Relaxed structures: Fm-3m Al(100) on I4/mmm TiH2(101)

16 cells of Al(100) on 15 of TiH2(101), with [01-1] along [3-5-3]; the film is strained by +0.4% and −1.0% in the plane and +0.5% along its normal. The learned potential PET-MAD placed the film on the substrate, for up to three pairs of terminations. DFT then relaxed up to 6 Å on each side of the interface, with the rest of the substrate held and the rest of the film rigid, and the same atoms of each slab alone.

The interface (Al96H120Ti60), relaxed in r2SCAN+rVV10:
276
Lattice="-2.5796 10.915 0 -10.8787 -2.7287 0 0 0 34.56" pbc="T T F"
H -10.367 -1.185 6.862
H -7.294 -1.185 6.862
H -11.78 1.544 6.862
H -8.707 1.544 6.862
H -5.634 1.544 6.862
H -2.561 1.544 6.862
H -10.12 4.272 6.862
H -7.047 4.272 6.862
H -3.974 4.272 6.862
H -11.533 7.001 6.862
H -8.46 7.001 6.862
H -5.388 7.001 6.862
H -2.314 7.001 6.862
H -6.801 9.73 6.862
H -3.728 9.73 6.862
Ti -8.801 -0.268 7.646
Ti -5.728 -0.268 7.646
Ti -2.655 -0.268 7.646
Ti -10.214 2.461 7.646
Ti -7.141 2.461 7.646
Ti -4.069 2.461 7.646
Ti -0.996 2.461 7.646
Ti -11.628 5.189 7.646
Ti -8.555 5.189 7.646
Ti -5.482 5.189 7.646
Ti -2.409 5.189 7.646
Ti -13.041 7.918 7.646
Ti -9.968 7.918 7.646
Ti -6.895 7.918 7.646
Ti -3.822 7.918 7.646
H -8.922 -2.065 8.238
H -10.335 0.664 8.238
H -7.262 0.664 8.238
H -4.189 0.664 8.238
H -1.116 0.664 8.238
H -11.748 3.393 8.238
H -8.675 3.393 8.238
H -5.602 3.393 8.238
H -2.529 3.393 8.238
H -10.088 6.122 8.238
H -7.016 6.122 8.238
H -3.943 6.122 8.238
H -8.429 8.85 8.238
H -5.356 8.85 8.238
H -2.283 8.85 8.238
H -8.866 -0.225 9.489
H -5.793 -0.225 9.489
H -2.72 -0.225 9.489
H -10.28 2.504 9.489
H -7.207 2.504 9.489
H -4.134 2.504 9.489
H -1.061 2.504 9.489
H -11.693 5.233 9.489
H -8.62 5.233 9.489
H -5.547 5.233 9.489
H -2.474 5.233 9.489
H -13.106 7.962 9.489
H -10.033 7.962 9.489
H -6.96 7.962 9.489
H -3.887 7.962 9.489
Ti -8.987 -2.017 10.144
Ti -10.4 0.712 10.144
Ti -7.327 0.712 10.144
Ti -4.254 0.712 10.144
Ti -1.181 0.712 10.144
Ti -11.813 3.441 10.144
Ti -8.74 3.441 10.144
Ti -5.667 3.441 10.144
Ti -2.594 3.441 10.144
Ti -10.153 6.169 10.144
Ti -7.08 6.169 10.144
Ti -4.007 6.169 10.144
Ti -8.493 8.898 10.144
Ti -5.42 8.898 10.144
Ti -2.348 8.898 10.144
H -10.519 -1.086 10.76
H -7.446 -1.086 10.76
H -4.373 -1.086 10.76
H -8.86 1.643 10.76
H -5.787 1.643 10.76
H -2.714 1.643 10.76
H -10.273 4.372 10.76
H -7.2 4.372 10.76
H -4.127 4.372 10.76
H -1.054 4.372 10.76
H -11.686 7.101 10.76
H -8.613 7.101 10.76
H -5.54 7.101 10.76
H -2.467 7.101 10.76
H -3.88 9.829 10.76
H -4.319 0.776 12.044
H -5.73 3.489 12.048
H -10.233 6.21 12.045
H -7.168 6.22 12.044
H -4.082 6.223 12.045
H -2.412 8.943 12.048
H -5.499 8.965 12.044
H -9.05 -1.97 12.063
H -10.438 0.743 12.07
H -7.391 0.758 12.063
H -1.226 0.762 12.058
H -11.87 3.468 12.054
H -8.798 3.469 12.058
H -2.637 3.491 12.054
H -8.584 8.962 12.053
Ti -10.564 -1.048 12.731
Ti -7.529 -1.025 12.719
Ti -4.474 -1.015 12.666
Ti -8.904 1.68 12.731
Ti -5.86 1.699 12.691
Ti -2.76 1.697 12.675
Ti -10.333 4.403 12.676
Ti -7.266 4.418 12.677
Ti -4.185 4.428 12.661
Ti -1.084 4.401 12.708
Ti -2.535 7.142 12.661
Ti -11.761 7.155 12.692
Ti -8.713 7.172 12.666
Ti -5.637 7.17 12.65
Ti -3.943 9.882 12.676
H -2.89 -0.11 13.287
H -4.285 2.626 13.29
H -11.858 5.331 13.29
H -8.787 5.35 13.286
H -2.616 5.333 13.306
H -5.71 5.355 13.284
H -7.158 8.095 13.298
H -4.059 8.07 13.283
H -9.029 -0.112 13.411
H -5.98 -0.095 13.355
H -10.418 2.606 13.369
H -7.362 2.628 13.371
H -1.203 2.6 13.368
H -13.276 8.063 13.371
H -10.223 8.087 13.355
H -4.53 -1 14.549
H -8.748 7.222 14.549
H -5.696 7.211 14.528
H -10.566 -1.098 14.644
H -7.534 -1.018 14.623
H -8.857 1.712 14.644
H -5.865 1.749 14.589
H -2.784 1.687 14.585
H -10.331 4.437 14.585
H -1.035 4.376 14.621
H -7.256 4.502 14.584
H -4.176 4.47 14.574
H -11.803 7.144 14.589
H -2.564 7.122 14.574
H -4.009 9.842 14.584
Ti -2.982 -0.131 15.207
Ti -4.307 2.665 15.21
Ti -11.9 5.341 15.211
Ti -2.548 5.298 15.24
Ti -8.806 5.449 15.206
Ti -5.711 5.468 15.22
Ti -4.157 8.028 15.219
Ti -5.991 -0.041 15.34
Ti -1.187 2.533 15.345
Ti -10.347 2.632 15.344
Ti -10.27 8.08 15.34
Ti -7.233 8.146 15.261
Ti -9.011 -0.118 15.407
Ti -7.309 2.724 15.363
Ti -13.332 7.979 15.364
H -11.918 3.546 15.747
H -2.722 3.508 15.746
H -1.421 0.722 15.793
H -10.549 0.819 15.781
H -4.412 0.879 15.836
H -8.845 3.671 15.793
H -4.09 6.235 15.765
H -10.361 6.255 15.835
H -7.253 6.341 15.791
H -5.64 8.994 15.792
H -9.223 -1.943 15.864
H -7.488 0.91 15.865
H -5.747 3.687 15.858
H -2.592 8.877 15.857
H -8.725 9.054 15.851
Al -4.484 -0.74 17.585
Al -10.955 1.068 17.639
Al -5.436 1.983 17.62
Al -2.817 3.137 17.605
Al -11.631 3.806 17.606
Al -3.572 5.921 17.637
Al -11.803 6.664 17.619
Al -8.949 7.066 17.584
Al -6.084 7.456 17.582
Al -10.107 -1.585 17.676
Al -7.321 -1.144 17.657
Al -1.91 0.435 17.657
Al -8.209 1.533 17.676
Al -8.815 4.24 17.656
Al -3.652 8.712 17.747
Al -6.091 4.719 17.751
Al -3.675 1.252 19.648
Al -10.35 5.435 19.648
Al -9.122 -0.046 19.69
Al -6.396 0.555 19.682
Al -0.96 2.024 19.673
Al -9.786 2.668 19.674
Al -7.051 3.248 19.702
Al -4.317 3.985 19.706
Al -1.638 4.747 19.664
Al -7.589 6.042 19.682
Al -2.193 7.477 19.707
Al -10.982 8.173 19.683
Al -8.251 8.77 19.673
Al -5.523 9.436 19.68
Al -2.796 10.243 19.701
Al -4.881 6.72 19.831
Al -10.111 -1.755 21.732
Al -7.387 -1.1 21.737
Al -4.667 -0.409 21.718
Al -1.95 0.277 21.71
Al -10.776 0.96 21.732
Al -8.059 1.619 21.731
Al -5.324 2.3 21.724
Al -2.6 2.986 21.728
Al -11.394 3.684 21.728
Al -8.69 4.353 21.71
Al -5.973 5.019 21.739
Al -3.222 5.712 21.749
Al -12.038 6.418 21.724
Al -9.331 7.081 21.719
Al -6.615 7.776 21.727
Al -3.873 8.473 21.739
Al -9.076 -0.074 23.754
Al -6.356 0.608 23.754
Al -3.636 1.291 23.754
Al -0.917 1.973 23.754
Al -9.72 2.655 23.754
Al -7.001 3.337 23.754
Al -4.281 4.019 23.754
Al -1.562 4.702 23.754
Al -10.365 5.384 23.754
Al -7.646 6.066 23.754
Al -4.926 6.748 23.754
Al -2.206 7.43 23.754
Al -11.01 8.112 23.754
Al -8.291 8.795 23.754
Al -5.571 9.477 23.754
Al -2.851 10.159 23.754
Al -10.116 -1.781 25.773
Al -7.396 -1.098 25.773
Al -4.676 -0.416 25.773
Al -1.957 0.266 25.773
Al -10.76 0.948 25.773
Al -8.041 1.63 25.773
Al -5.321 2.312 25.773
Al -2.601 2.995 25.773
Al -11.405 3.677 25.773
Al -8.686 4.359 25.773
Al -5.966 5.041 25.773
Al -3.246 5.723 25.773
Al -12.05 6.406 25.773
Al -9.331 7.088 25.773
Al -6.611 7.77 25.773
Al -3.891 8.452 25.773
Al -9.078 -0.076 27.807
Al -6.358 0.607 27.807
Al -3.638 1.289 27.807
Al -0.919 1.971 27.807
Al -9.723 2.653 27.807
Al -7.003 3.335 27.807
Al -4.283 4.017 27.807
Al -1.564 4.7 27.807
Al -10.367 5.382 27.807
Al -7.648 6.064 27.807
Al -4.928 6.746 27.807
Al -2.208 7.428 27.807
Al -11.012 8.111 27.807
Al -8.293 8.793 27.807
Al -5.573 9.475 27.807
Al -2.853 10.157 27.807

The strained slab of Fm-3m Al(100) alone (Al96), relaxed in r2SCAN+rVV10:
96
Lattice="-2.5796 10.915 0 -10.8787 -2.7287 0 0 0 24" pbc="T T F"
Al -10.076 -1.796 6.863
Al -7.356 -1.113 6.863
Al -4.636 -0.431 6.863
Al -1.917 0.251 6.863
Al -10.72 0.933 6.863
Al -8.001 1.615 6.863
Al -5.281 2.297 6.863
Al -2.561 2.98 6.863
Al -11.365 3.662 6.863
Al -8.646 4.344 6.863
Al -5.926 5.026 6.863
Al -3.206 5.708 6.863
Al -12.01 6.391 6.863
Al -9.29 7.073 6.863
Al -6.571 7.755 6.863
Al -3.851 8.437 6.863
Al -9.038 -0.09 8.888
Al -6.318 0.592 8.888
Al -3.599 1.274 8.888
Al -0.879 1.956 8.888
Al -9.683 2.639 8.888
Al -6.963 3.321 8.888
Al -4.244 4.003 8.888
Al -1.524 4.685 8.888
Al -10.328 5.367 8.888
Al -7.608 6.049 8.888
Al -4.888 6.732 8.888
Al -2.169 7.414 8.888
Al -10.973 8.096 8.888
Al -8.253 8.778 8.888
Al -5.533 9.46 8.888
Al -2.814 10.143 8.888
Al -10.075 -1.796 10.956
Al -7.355 -1.113 10.956
Al -4.636 -0.431 10.956
Al -1.916 0.251 10.956
Al -10.72 0.933 10.956
Al -8 1.615 10.956
Al -5.281 2.297 10.956
Al -2.561 2.98 10.956
Al -11.365 3.662 10.956
Al -8.645 4.344 10.956
Al -5.926 5.026 10.956
Al -3.206 5.708 10.956
Al -12.01 6.391 10.956
Al -9.29 7.073 10.956
Al -6.571 7.755 10.956
Al -3.851 8.437 10.956
Al -9.037 -0.09 13.012
Al -6.318 0.592 13.012
Al -3.598 1.274 13.012
Al -0.878 1.956 13.012
Al -9.682 2.639 13.012
Al -6.963 3.321 13.012
Al -4.243 4.003 13.012
Al -1.523 4.685 13.012
Al -10.327 5.367 13.012
Al -7.607 6.05 13.012
Al -4.888 6.732 13.012
Al -2.168 7.414 13.012
Al -10.972 8.096 13.012
Al -8.252 8.778 13.012
Al -5.533 9.46 13.012
Al -2.813 10.143 13.012
Al -10.077 -1.797 15.031
Al -7.358 -1.115 15.031
Al -4.638 -0.433 15.031
Al -1.918 0.25 15.031
Al -10.722 0.932 15.031
Al -8.003 1.614 15.031
Al -5.283 2.296 15.031
Al -2.563 2.978 15.031
Al -11.367 3.66 15.031
Al -8.648 4.343 15.031
Al -5.928 5.025 15.031
Al -3.208 5.707 15.031
Al -12.012 6.389 15.031
Al -9.292 7.071 15.031
Al -6.573 7.754 15.031
Al -3.853 8.436 15.031
Al -9.039 -0.092 17.066
Al -6.32 0.59 17.066
Al -3.6 1.272 17.066
Al -0.88 1.955 17.066
Al -9.684 2.637 17.066
Al -6.965 3.319 17.066
Al -4.245 4.001 17.066
Al -1.525 4.683 17.066
Al -10.329 5.365 17.066
Al -7.609 6.048 17.066
Al -4.89 6.73 17.066
Al -2.17 7.412 17.066
Al -10.974 8.094 17.066
Al -8.254 8.776 17.066
Al -5.535 9.459 17.066
Al -2.815 10.141 17.066
